Relaxed surfaces of TlTb4Se3 (I4/mmm)

Miller indices refer to the conventional cell with roughly a = 5.9 Å, c = 11.8 Å. A slab's termination, or an adsorbate's site, needn't be the most stable one. Unless it was free, the lattice is the bulk crystal's, which may come from another functional.

A (001) slab (9 Se, 12 Tb and 3 Tl atoms), relaxed in r2SCAN+rVV10 with the first 8 atoms held:
24
Lattice="5.8672 0 0 0 5.8672 0 0 0 30.0907" pbc="T T F"
Tb 0 0 13.637
Se 2.934 0 13.598
Se 0 2.934 13.598
Tb 2.934 2.934 13.559
Se 0 0 16.532
Tb 2.934 0 16.532
Tb 0 2.934 16.532
Tl 2.934 2.934 16.532
Se 2.934 0 7.571
Se 0 2.934 7.571
Tb 0 0 7.807
Tb 2.934 2.934 7.97
Tb 2.934 0 10.649
Tb 0 2.934 10.649
Tl 0 0 10.671
Se 2.934 2.934 10.722
Se 2.934 0 19.425
Se 0 2.934 19.425
Tb 0 0 19.456
Tb 2.934 2.934 19.509
Tb 2.934 0 22.237
Tb 0 2.934 22.237
Se 2.934 2.934 22.417
Tl 0 0 22.581

A (301) slab (36 Se, 48 Tb and 12 Tl atoms), relaxed in r2SCAN+rVV10:
96
Lattice="5.8672 0 0 0 35.6977 0 0 0 26.9548" pbc="T T F"
Se 2.934 0.651 7.542
Tb 0 0.817 7.805
Se 0 3.525 8.119
Se 2.934 21.34 8.121
Tl 2.934 6.401 8.347
Tb 2.934 3.401 8.35
Tb 0 21.265 8.372
Tl 0 24.22 8.407
Tb 0 6.365 8.762
Tb 2.934 24.153 8.776
Se 0 9.259 9.104
Se 2.934 27.077 9.088
Tb 2.934 9.234 9.378
Tb 0 27.051 9.364
Se 2.934 12.099 9.496
Se 0 29.933 9.484
Tb 0 12.055 9.783
Tb 2.934 29.87 9.76
Se 0 14.913 10.094
Se 2.934 32.742 10.054
Tl 2.934 17.838 10.227
Tb 2.934 14.836 10.349
Tb 0 32.658 10.359
Tl 0 35.628 10.549
Tb 2.934 35.647 10.452
Tb 0 17.742 10.73
Tb 0 2.927 11.049
Tb 2.934 20.758 10.979
Se 2.934 2.888 11.082
Se 0 20.713 11.087
Tb 2.934 5.826 11.416
Tb 0 23.654 11.445
Se 0 5.8 11.535
Se 2.934 23.635 11.557
Tb 0 8.656 12.026
Tb 2.934 26.496 12.023
Se 2.934 8.682 12.092
Se 0 26.521 12.09
Tb 0 29.415 12.537
Tl 0 11.57 12.616
Tb 2.934 11.591 12.561
Tl 2.934 29.413 12.592
Tb 0 14.507 13.04
Tb 2.934 32.34 13.017
Se 2.934 14.484 13.098
Se 0 32.314 13.113
Tb 2.934 17.382 13.41
Se 2.934 35.213 13.397
Tb 0 35.201 13.545
Se 0 17.369 13.558
Se 2.934 20.268 13.841
Se 0 2.401 13.856
Tb 2.934 2.377 13.915
Tb 0 20.242 13.938
Tl 2.934 5.314 14.339
Tb 0 5.293 14.394
Tl 0 23.169 14.363
Tb 2.934 23.167 14.418
Se 0 8.203 14.863
Tb 2.934 8.229 14.929
Tb 0 26.087 14.932
Se 2.934 26.061 14.864
Se 2.934 11.084 15.42
Se 0 28.948 15.398
Tb 0 11.059 15.539
Tb 2.934 28.928 15.51
Se 0 13.996 15.873
Tb 2.934 13.958 15.906
Se 2.934 31.87 15.868
Tb 0 31.825 15.976
Tb 2.934 34.84 16.225
Tl 2.934 16.954 16.405
Tb 0 16.935 16.503
Tb 0 2.048 16.606
Tb 2.934 19.924 16.595
Tl 0 34.744 16.728
Se 2.934 1.972 16.861
Se 0 19.84 16.9
Tb 2.934 4.829 17.172
Tb 0 22.712 17.195
Se 0 4.786 17.459
Se 2.934 22.65 17.47
Tb 0 7.65 17.577
Tb 2.934 25.532 17.591
Se 2.934 7.626 17.851
Se 0 25.505 17.867
Tb 2.934 10.52 18.193
Tb 0 28.43 18.179
Tl 2.934 28.362 18.548
Tl 0 10.483 18.608
Tb 0 13.484 18.605
Tb 2.934 31.317 18.582
Se 2.934 13.36 18.835
Se 0 31.242 18.834
Tb 2.934 16.067 19.15
Se 0 16.234 19.413

A (301) slab (18 Se, 24 Tb and 6 Tl atoms), relaxed in r2SCAN+rVV10 with the first 20 atoms held:
48
Lattice="5.8672 0 0 -2.9336 17.8489 0 0 0 26.479" pbc="T T F"
Tb 0 2.933 11.072
Se 2.934 2.894 11.066
Se 0 5.789 11.548
Tb 2.934 5.789 11.548
Tb 0 8.645 12.024
Se 2.934 8.683 12.031
Tl 0 11.578 12.513
Tb 2.934 11.578 12.513
Tb 0 14.511 13.002
Se 2.934 14.472 12.995
Se 0 17.367 13.477
Tb 2.934 17.367 13.477
Se 0 2.412 13.96
Tb 2.934 2.374 13.953
Tb 0 5.307 14.442
Tl 2.934 5.307 14.442
Se 0 8.201 14.924
Tb 2.934 8.24 14.931
Tb 0 11.096 15.407
Se 2.934 11.096 15.407
Se 2.934 0.651 7.544
Tb 0 0.83 7.787
Se 0 3.529 8.138
Tb 2.934 3.396 8.344
Tl 2.934 6.378 8.417
Tb 0 6.354 8.786
Se 0 9.242 9.081
Tb 2.934 9.227 9.33
Se 2.934 12.102 9.436
Tb 0 12.049 9.695
Se 0 14.916 10.017
Tb 2.934 14.843 10.267
Tb 0 17.815 10.476
Tl 2.934 17.804 10.524
Se 0 14.018 15.825
Tb 2.934 13.984 15.893
Tb 0 16.978 16.266
Tb 0 2.043 16.692
Tl 2.934 16.887 16.698
Se 2.934 1.971 16.912
Tb 2.934 4.845 17.262
Se 0 4.801 17.522
Tb 0 7.683 17.635
Se 2.934 7.67 17.876
Tb 2.934 10.601 18.178
Tl 0 10.546 18.476
Tb 0 13.496 18.535
Se 2.934 13.416 18.771

A (101) slab (18 Se, 24 Tb and 6 Tl atoms), relaxed in r2SCAN+rVV10:
48
Lattice="5.8672 0 0 0 13.1222 0 0 0 31.1242" pbc="T T F"
Se 2.934 1.481 7.596
Tb 0 1.562 7.875
Se 0 4.011 9.026
Se 2.934 10.49 9.013
Tb 2.934 3.834 9.197
Tb 0 10.333 9.252
Tl 2.934 6.723 9.942
Tb 2.934 13.093 10.216
Tl 0 13.078 10.253
Tb 0 6.487 10.466
Tb 2.934 9.221 11.631
Tb 0 2.639 11.669
Se 2.934 2.585 11.689
Se 0 9.154 11.737
Tb 2.934 5.317 12.849
Se 2.934 11.822 12.915
Se 0 5.234 12.978
Tb 0 11.818 12.965
Tb 2.934 1.271 14.245
Se 2.934 7.888 14.231
Se 0 1.307 14.257
Tb 0 7.816 14.279
Tl 2.934 3.966 15.5
Tb 0 3.926 15.572
Tl 0 10.47 15.624
Tb 2.934 10.51 15.552
Tb 2.934 6.621 16.845
Tb 0 0.043 16.879
Se 2.934 0.007 16.867
Se 0 6.548 16.894
Se 2.934 9.202 18.146
Se 0 2.615 18.209
Tb 2.934 2.619 18.159
Tb 0 9.119 18.276
Se 2.934 5.283 19.387
Se 0 11.852 19.435
Tb 0 5.216 19.494
Tb 2.934 11.798 19.455
Tb 2.934 7.949 20.659
Tb 0 1.343 20.908
Tl 2.934 1.358 20.872
Tl 0 7.714 21.182
Tb 2.934 4.103 21.872
Tb 0 10.602 21.927
Se 0 3.947 22.111
Se 2.934 10.425 22.098
Tb 2.934 12.875 23.25
Se 0 12.955 23.528

A (105) slab (30 Se, 40 Tb and 10 Tl atoms), relaxed in r2SCAN+rVV10:
80
Lattice="5.8672 0 0 0 31.597 0 0 0 26.2775" pbc="T T F"
Se 2.934 2.711 7.658
Tb 0 2.774 7.875
Se 0 9.029 8.095
Se 2.934 24.744 8.148
Tb 2.934 8.996 8.329
Tb 0 24.696 8.39
Tl 2.934 16.071 8.523
Tl 0 31.544 8.547
Tb 2.934 0.066 8.926
Tb 0 15.754 9.055
Se 2.934 6.438 9.231
Se 0 22.12 9.3
Tb 0 6.549 9.506
Tb 2.934 22.319 9.67
Se 0 13.112 9.877
Se 2.934 28.912 9.869
Tb 2.934 13.327 10.044
Tb 0 28.998 10.046
Tb 2.934 3.784 10.327
Se 0 3.811 10.432
Se 2.934 19.606 10.421
Tb 0 19.529 10.498
Tb 0 10.362 10.801
Tl 2.934 10.465 10.816
Tb 2.934 26.152 10.83
Tl 0 26.155 10.871
Tb 0 1.09 11.469
Se 2.934 1.089 11.542
Tb 2.934 16.942 11.518
Se 0 16.866 11.63
Tb 2.934 7.67 11.981
Se 0 7.669 12.058
Tb 0 23.425 12.08
Se 2.934 23.464 12.162
Tb 0 14.146 12.629
Tb 2.934 29.955 12.593
Se 2.934 14.224 12.717
Se 0 30.001 12.689
Tb 0 4.91 13.097
Tl 2.934 4.928 13.083
Tl 0 20.678 13.194
Tb 2.934 20.696 13.18
Se 0 11.382 13.561
Tb 2.934 11.46 13.648
Se 2.934 27.202 13.588
Tb 0 27.248 13.684
Se 0 2.142 14.116
Tb 2.934 2.181 14.198
Se 2.934 17.937 14.22
Tb 0 17.936 14.296
Se 2.934 8.74 14.648
Se 0 24.517 14.736
Tb 0 8.664 14.759
Tb 2.934 24.516 14.809
Tl 2.934 31.048 15.407
Tb 0 31.051 15.447
Tl 0 15.141 15.462
Tb 2.934 15.244 15.476
Tb 2.934 6.077 15.78
Se 2.934 21.795 15.845
Se 0 6 15.857
Tb 0 21.822 15.95
Tb 0 12.279 16.233
Tb 2.934 28.205 16.232
Se 2.934 12.494 16.401
Se 0 28.291 16.409
Tb 0 3.287 16.607
Tb 2.934 19.057 16.772
Se 2.934 3.486 16.977
Se 0 19.168 17.047
Tb 2.934 9.852 17.223
Tb 0 25.54 17.352
Tl 2.934 25.659 17.731
Tl 0 9.535 17.754
Tb 2.934 0.91 17.887
Tb 0 16.61 17.949
Se 0 0.862 18.13
Se 2.934 16.577 18.182
Tb 2.934 22.832 18.403
Se 0 22.895 18.62

A (101) slab (9 Se, 12 Tb and 3 Tl atoms), relaxed in r2SCAN+rVV10 with the first 8 atoms held:
24
Lattice="5.8672 0 0 -2.9336 6.5611 0 0 0 29.8296" pbc="T T F"
Se 0 5.249 12.938
Tb 2.934 5.249 12.938
Tb 2.934 1.278 14.233
Se 0 1.313 14.25
Tb 0 3.938 15.562
Tl 2.934 3.938 15.562
Tb 0 0.036 16.892
Se 2.934 0.001 16.874
Se 2.934 1.456 7.574
Tb 0 1.545 7.85
Se 0 3.998 9.002
Tb 2.934 3.783 9.198
Tl 2.934 6.551 10.241
Tb 2.934 0.02 10.277
Tb 0 2.646 11.674
Se 2.934 2.596 11.703
Se 0 2.648 18.151
Tb 2.934 2.589 18.229
Se 2.934 5.296 19.435
Tb 0 5.237 19.518
Tb 0 1.449 20.691
Tl 2.934 1.232 21.071
Tb 2.934 4.065 21.905
Se 0 3.918 22.114

A (105) slab (15 Se, 20 Tb and 5 Tl atoms), relaxed in r2SCAN+rVV10 with the first 16 atoms held:
40
Lattice="5.8672 0 0 -2.9336 15.7985 0 0 0 25.7688" pbc="T T F"
Tb 0 10.351 10.959
Tl 2.934 10.351 10.959
Tb 0 1.104 11.54
Se 2.934 1.09 11.504
Se 0 7.627 12.049
Tb 2.934 7.627 12.049
Tb 0 14.15 12.558
Se 2.934 14.165 12.594
Tb 0 4.904 13.139
Tl 2.934 4.904 13.139
Se 0 11.441 13.684
Tb 2.934 11.456 13.72
Se 0 2.18 14.229
Tb 2.934 2.18 14.229
Tb 0 8.703 14.737
Se 2.934 8.717 14.773
Se 2.934 2.718 7.688
Tb 0 2.79 7.91
Se 0 9.05 8.186
Tb 2.934 9.005 8.41
Tl 2.934 15.755 8.575
Tb 2.934 0.057 8.906
Se 2.934 6.435 9.274
Tb 0 6.524 9.506
Se 0 13.09 9.856
Tb 2.934 13.16 9.996
Tb 2.934 3.79 10.365
Se 0 3.802 10.476
Tl 0 15.194 15.388
Tb 2.934 15.28 15.398
Tb 2.934 6.046 15.831
Se 0 6.025 15.9
Tb 0 12.372 16.305
Se 2.934 12.559 16.445
Tb 0 3.307 16.703
Se 2.934 3.463 17.03
Tb 2.934 9.92 17.293
Tl 0 9.601 17.76
Tb 2.934 0.864 17.882
Se 0 0.82 18.125

A (102) slab (15 Se, 20 Tb and 5 Tl atoms), relaxed in r2SCAN+rVV10 with the first 16 atoms held:
40
Lattice="5.8672 0 0 0 16.5971 0 0 0 25.8082" pbc="T T F"
Tb 0 2.05 11.839
Se 2.934 2.077 11.867
Tb 0 6.227 11.867
Se 2.934 6.227 11.867
Tb 0 10.403 11.894
Se 2.934 10.376 11.867
Tb 0 14.525 11.867
Tl 2.934 14.525 11.867
Se 0 0.003 13.941
Tl 0 4.152 13.941
Tb 2.934 4.152 13.941
Se 0 8.302 13.941
Tb 2.934 8.274 13.914
Se 0 12.451 13.941
Tb 2.934 12.451 13.941
Tb 2.934 0.031 13.969
Tl 2.934 2.169 7.399
Se 2.934 6.256 7.722
Tb 0 6.014 7.874
Tb 0 2.079 7.996
Tl 0 8.43 9.599
Tb 2.934 4.173 9.763
Se 0 12.462 9.834
Se 0 16.552 9.777
Tb 2.934 0.184 9.857
Se 0 4.14 9.905
Tb 2.934 8.154 9.852
Tb 2.934 12.3 9.938
Tb 0 1.968 15.85
Tb 0 6.393 15.914
Tb 0 14.432 15.863
Se 2.934 6.159 16.024
Se 2.934 14.64 16.018
Se 2.934 2.052 16.053
Tb 0 10.396 16.111
Tl 2.934 10.361 16.082
Tb 2.934 12.632 17.839
Tb 2.934 8.144 17.876
Se 0 12.669 18.103
Se 0 8.144 18.163

A (103) slab (24 Se, 32 Tb and 8 Tl atoms), relaxed in r2SCAN+rVV10:
64
Lattice="5.8672 0 0 0 21.1562 0 0 0 28.4005" pbc="T T F"
Tl 0 0.197 7.373
Tb 2.934 21.11 7.968
Se 0 4.034 8.497
Se 2.934 14.398 8.467
Tb 2.934 3.763 8.609
Tb 0 14.405 8.699
Se 0 8.221 9.271
Se 2.934 18.684 9.301
Tb 0 18.943 9.41
Tb 2.934 8.286 9.506
Tb 0 1.63 10.127
Se 0 12.112 10.135
Se 2.934 1.582 10.28
Tb 2.934 12.28 10.364
Tb 0 5.715 10.814
Tl 2.934 5.712 10.837
Tl 0 16.341 10.83
Tb 2.934 16.249 10.862
Tb 0 9.726 11.727
Se 2.934 9.77 11.811
Tb 2.934 20.283 11.754
Se 0 20.363 11.817
Se 0 3.277 12.544
Tb 2.934 3.302 12.607
Tb 0 13.881 12.587
Se 2.934 13.876 12.628
Se 0 7.279 13.374
Tb 2.934 7.346 13.397
Se 2.934 17.845 13.374
Tb 0 17.927 13.38
Tb 0 0.83 14.203
Tl 2.934 0.809 14.215
Tl 0 11.399 14.185
Tb 2.934 11.379 14.198
Tb 0 4.863 15.003
Se 2.934 4.93 15.027
Tb 2.934 15.437 15.021
Se 0 15.519 15.026
Tb 0 8.907 15.793
Se 0 19.489 15.772
Tb 2.934 19.484 15.814
Se 2.934 8.931 15.857
Se 0 2.438 16.59
Se 2.934 13.002 16.584
Tb 0 13.082 16.646
Tb 2.934 2.482 16.673
Tb 0 17.116 17.538
Tl 0 6.497 17.564
Tb 2.934 6.494 17.587
Tl 2.934 17.024 17.571
Tb 0 21.084 18.037
Se 0 10.626 18.12
Se 2.934 0.097 18.265
Tb 2.934 10.579 18.274
Tb 0 3.922 18.895
Tb 2.934 14.422 18.991
Se 2.934 3.987 19.13
Se 0 14.68 19.099
Tb 2.934 18.96 19.701
Tb 0 8.445 19.792
Se 2.934 8.175 19.904
Se 0 18.967 19.934
Tb 0 12.254 20.433
Tl 2.934 12.012 21.028
